Relaxed surfaces of NaPd3Hg5 (P6/mmm)

Miller indices refer to the conventional cell with roughly a = 5.6 Å, c = 7.4 Å. A slab's termination, or an adsorbate's site, needn't be the most stable one. Unless it was free, the lattice is the bulk crystal's, which may come from another functional.

A (0001) slab (20 Hg, 4 Na and 12 Pd atoms), relaxed in r2SCAN with the first 10 atoms held:
36
Lattice="5.6139 0 0 0 9.7236 0 0 0 29.518" pbc="T T F"
Hg 2.807 1.621 13.357
Hg 0 3.241 13.357
Hg 0 6.482 13.357
Hg 2.807 8.103 13.357
Na 0 0 14.759
Na 2.807 4.862 14.759
Hg 2.807 1.621 16.161
Hg 0 3.241 16.161
Hg 0 6.482 16.161
Hg 2.807 8.103 16.161
Na 0 0 8.244
Hg 2.807 1.676 8.75
Hg 0 3.281 8.75
Hg 0 6.443 8.75
Hg 2.807 8.048 8.75
Hg 2.807 4.862 11.025
Pd 2.807 0 11.075
Pd 1.399 2.426 11.086
Pd 4.215 2.426 11.086
Pd 0 4.862 11.089
Pd 1.399 7.298 11.086
Pd 4.215 7.298 11.086
Hg 0 0 11.295
Hg 2.807 4.862 18.223
Pd 2.807 0 18.429
Pd 1.408 2.436 18.432
Pd 4.206 2.436 18.432
Pd 0 4.862 18.443
Pd 1.408 7.288 18.432
Pd 4.206 7.288 18.432
Hg 0 0 18.493
Hg 2.807 1.581 20.768
Hg 0 3.186 20.768
Hg 0 6.538 20.768
Hg 2.807 8.143 20.768
Na 2.807 4.862 21.274

A (0001) slab (10 Hg, 2 Na and 6 Pd atoms), relaxed in r2SCAN with the first 5 atoms held:
18
Lattice="5.6139 0 0 -2.807 4.8618 0 0 0 28.116" pbc="T T F"
Hg 2.807 1.621 13.357
Hg 0 3.241 13.357
Na 0 0 14.759
Hg 2.807 1.621 16.161
Hg 0 3.241 16.161
Na 0 0 8.149
Hg 2.807 1.621 8.74
Hg 0 3.241 8.74
Pd 2.807 0 11.076
Pd -1.403 2.431 11.076
Pd 1.403 2.431 11.076
Hg 0 0 11.223
Hg 0 0 18.411
Pd 2.807 0 18.419
Pd -1.403 2.431 18.419
Pd 1.403 2.431 18.419
Hg 2.807 1.621 20.748
Hg 0 3.241 20.748
